Relaxed surfaces of TmLaS2P2 (Pnma)

Miller indices refer to the conventional cell with roughly a = 5.5 Å, b = 5.4 Å, c = 16.9 Å. A slab's termination, or an adsorbate's site, needn't be the most stable one. Unless it was free, the lattice is the bulk crystal's, which may come from another functional.

A (001) slab (4 La, 8 P, 8 S and 4 Tm atoms), relaxed in r2SCAN+rVV10:
24
Lattice="5.4398 0 0 0 5.5391 0 0 0 30.2541" pbc="T T F"
S 1.36 0.039 7.727
S 4.08 2.778 7.765
Tm 4.08 0.017 8.503
La 1.36 2.813 8.623
P 2.961 4.466 10.86
P 5.199 4.466 10.86
P 0.243 1.075 11.019
P 2.477 1.075 11.019
La 4.08 2.718 13.227
Tm 1.36 5.514 13.442
S 4.08 5.49 14.048
S 1.36 2.786 14.057
S 1.36 0.016 16.197
S 4.08 2.721 16.206
Tm 1.36 2.744 16.812
La 4.08 5.487 17.027
P 0.243 3.844 19.235
P 2.477 3.844 19.235
P 2.961 1.696 19.394
P 5.199 1.696 19.394
La 1.36 0.043 21.631
Tm 4.08 2.786 21.751
S 4.08 0.009 22.489
S 1.36 2.809 22.527

A (101) slab (8 La, 16 P, 16 S and 8 Tm atoms), relaxed in r2SCAN+rVV10:
48
Lattice="5.4398 0 0 0 17.6474 0 0 0 24.8255" pbc="T T F"
La 4.08 12.797 8.02
La 1.36 3.964 8.137
S 1.36 12.115 8.147
S 4.08 3.235 8.166
P 2.969 6.655 8.737
P 5.19 6.655 8.737
S 4.08 10.023 8.656
P 2.97 15.671 8.672
P 5.19 15.671 8.672
S 1.36 1.236 8.832
Tm 1.36 9.516 9.086
Tm 4.08 0.677 9.163
Tm 1.36 13.556 10.532
Tm 4.08 4.768 10.602
P 0.244 7.457 10.731
P 2.476 7.457 10.731
S 4.08 12.934 10.741
P 0.242 16.157 10.767
P 2.478 16.157 10.767
S 1.36 4.153 10.871
S 1.36 10.901 11.419
S 4.08 2.096 11.475
La 4.08 10.066 11.602
La 1.36 1.282 11.735
La 4.08 14.626 13.091
La 1.36 5.843 13.223
S 4.08 5.008 13.406
S 1.36 13.813 13.35
S 4.08 11.756 13.954
S 1.36 2.975 14.085
P 2.964 8.452 14.094
P 5.196 8.452 14.094
P 2.962 17.399 14.059
P 5.198 17.399 14.059
Tm 1.36 11.141 14.223
Tm 4.08 2.352 14.293
Tm 4.08 6.393 15.739
Tm 1.36 15.231 15.662
S 4.08 14.672 15.994
P 0.249 9.254 16.088
P 2.47 9.254 16.088
P 0.25 0.237 16.154
P 2.47 0.237 16.154
S 1.36 5.885 16.169
S 4.08 3.794 16.679
La 4.08 11.945 16.688
S 1.36 12.673 16.66
La 1.36 3.112 16.806

A (001) slab (8 La, 16 P, 16 S and 8 Tm atoms), relaxed in r2SCAN+rVV10 with the first 24 atoms held:
48
Lattice="5.4398 0 0 0 5.5391 0 0 0 47.0096" pbc="T T F"
S 1.36 0.011 16.198
S 4.08 2.717 16.207
Tm 1.36 2.739 16.808
La 4.08 5.485 17.029
P 0.242 3.842 19.234
P 2.478 3.842 19.234
P 2.962 1.697 19.398
P 5.198 1.697 19.398
La 1.36 0.054 21.602
Tm 4.08 2.8 21.824
S 1.36 2.822 22.425
S 4.08 5.528 22.434
S 1.36 0.052 24.585
S 4.08 2.759 24.576
Tm 4.08 0.031 25.186
La 1.36 2.824 25.407
P 2.962 4.466 27.611
P 5.198 4.466 27.611
P 0.242 1.073 27.776
P 2.478 1.073 27.776
La 4.08 2.716 29.98
Tm 1.36 5.508 30.202
S 1.36 2.78 30.812
S 4.08 5.487 30.803
S 1.36 0.039 7.727
S 4.08 2.778 7.765
Tm 4.08 0.017 8.503
La 1.36 2.813 8.623
P 2.961 4.466 10.86
P 5.199 4.466 10.86
P 0.243 1.075 11.019
P 2.477 1.075 11.019
La 4.08 2.718 13.227
Tm 1.36 5.514 13.442
S 4.08 5.49 14.048
S 1.36 2.786 14.057
S 1.36 0.016 32.953
S 4.08 2.721 32.962
Tm 1.36 2.744 33.568
La 4.08 5.487 33.783
P 0.243 3.844 35.991
P 2.477 3.844 35.991
P 2.961 1.696 36.15
P 5.199 1.696 36.15
La 1.36 0.043 38.387
Tm 4.08 2.786 38.507
S 4.08 0.009 39.244
S 1.36 2.808 39.282
